Relaxed structures: Pm-3m VRh3(111) on P63/mmc Ta2AlC(0001)

1 cell of VRh3(111) on 3 of Ta2AlC(0001), with [1-10] along [1-100]; the film is strained by −0.3% and −0.3% in the plane and +0.3% along its normal. The learned potential PET-MAD placed the film on the substrate, for up to three pairs of terminations. DFT then relaxed up to 6 Å on each side of the interface, with the rest of the substrate held and the rest of the film rigid, and the same atoms of each slab alone.

The interface (6 Al, 6 C, 18 Rh, 12 Ta and 6 V atoms), relaxed in r2SCAN+rVV10:
48
Lattice="0 5.3137 0 -4.6018 -2.6568 0 0 0 38.4" pbc="T T F"
Al -3.067 1.766 6.779
Al 0 1.766 6.779
Al -1.534 4.423 6.779
Ta -3.069 -1.77 9.004
Ta -1.535 0.887 9.004
Ta -0.002 3.543 9.004
C -4.601 -2.657 10.256
C -3.067 0 10.256
C -1.533 2.657 10.256
Ta -1.534 -0.886 11.524
Ta -3.068 1.771 11.524
Ta 0 1.771 11.524
Al -3.068 -1.771 13.743
Al -1.534 0.886 13.743
Al 0 3.542 13.743
Ta -4.598 -0.883 15.982
Ta -3.063 1.772 15.963
Ta -1.53 4.43 15.972
C -3.063 -0.008 17.234
C -0.005 0.007 17.236
C -1.521 2.666 17.239
Ta -4.56 0.919 18.505
Ta -1.576 0.902 18.506
Ta -3.05 3.502 18.501
Rh -3.058 -0.624 20.745
Rh -0.985 3.001 20.747
Rh -0.561 0.335 20.755
V -3.072 1.792 20.976
V -1.53 -0.86 22.885
Rh -3.74 -2.122 23.018
Rh -3.94 0.505 23.015
Rh -1.513 1.673 23.014
V -4.596 -0.866 25.236
Rh -2.328 0.446 25.183
Rh -4.596 1.822 25.185
Rh -2.269 3.101 25.185
V -3.059 1.793 27.293
Rh -3.069 -0.866 27.351
Rh -0.763 0.466 27.353
Rh -0.763 3.117 27.352
Rh -3.829 -2.199 29.517
Rh -3.829 0.469 29.518
Rh -1.538 1.79 29.518
V -1.535 -0.863 29.653
V -4.592 -0.863 31.522
Rh -2.288 0.443 31.682
Rh -2.286 3.14 31.68
Rh -0.023 4.449 31.68

The strained slab of Pm-3m VRh3(111) alone (18 Rh and 6 V atoms), relaxed in r2SCAN+rVV10:
24
Lattice="0 5.3137 0 -4.6018 -2.6568 0 0 0 24" pbc="T T F"
Rh -3.036 -0.854 6.585
Rh -0.76 0.438 6.586
Rh -0.784 3.134 6.585
V -3.051 1.831 6.746
V -1.53 -0.868 8.577
Rh -3.826 -2.188 8.746
Rh -1.529 1.791 8.744
Rh -3.832 0.468 8.753
Rh -2.288 0.475 10.912
Rh -4.591 1.808 10.914
Rh -2.284 3.139 10.906
V -4.587 -0.844 10.985
V -3.052 1.804 13.026
Rh -3.062 -0.854 13.084
Rh -0.756 0.477 13.086
Rh -0.756 3.128 13.085
Rh -3.822 -2.188 15.25
Rh -3.823 0.48 15.251
Rh -1.531 1.802 15.251
V -1.528 -0.852 15.386
V -4.585 -0.852 17.255
Rh -2.282 0.454 17.415
Rh -2.28 3.152 17.413
Rh -0.017 4.46 17.413

The interface (6 Al, 6 C, 18 Rh, 12 Ta and 6 V atoms), relaxed in r2SCAN+rVV10:
48
Lattice="0 5.3137 0 -4.6018 -2.6568 0 0 0 38.4" pbc="T T F"
Ta -4.597 -0.884 6.862
Ta -3.064 1.773 6.862
Ta -1.53 4.43 6.862
C -3.062 0 8.143
C -4.596 2.657 8.143
C -1.528 2.657 8.143
Ta -4.598 0.886 9.404
Ta -1.53 0.886 9.404
Ta -3.064 3.543 9.404
Al -1.534 -0.886 11.611
Al -3.068 1.771 11.611
Al 0 1.771 11.611
Ta -3.068 -1.77 13.84
Ta -1.537 0.884 13.84
Ta -0.002 3.545 13.842
C -4.597 -2.64 15.098
C -3.081 -0.01 15.096
C -1.514 2.643 15.095
Ta -3.061 1.766 16.317
Ta -1.527 4.423 16.319
Ta -4.593 -0.888 16.396
Al -1.884 0.686 18.603
Al -4.59 1.289 18.602
Al -2.718 3.327 18.599
Rh -3.081 -0.728 20.639
Rh -0.617 0.351 20.648
Rh -0.911 2.992 20.636
V -3.064 1.764 20.931
V -1.538 4.412 22.652
Rh -3.781 -2.182 22.901
Rh -3.902 0.451 22.897
Rh -1.517 1.684 22.901
Rh -2.318 0.418 25.063
Rh -2.284 3.076 25.063
Rh 0 4.43 25.063
V -4.598 -0.896 25.156
Rh -3.071 -0.9 27.23
Rh -0.765 0.431 27.233
V -3.061 1.759 27.172
Rh -0.766 3.083 27.232
Rh -3.832 0.434 29.397
Rh -1.54 1.756 29.398
Rh -3.831 3.08 29.397
V -1.537 4.416 29.532
V -4.595 -0.898 31.401
Rh -2.291 0.409 31.561
Rh -2.289 3.106 31.56
Rh -0.026 4.415 31.559
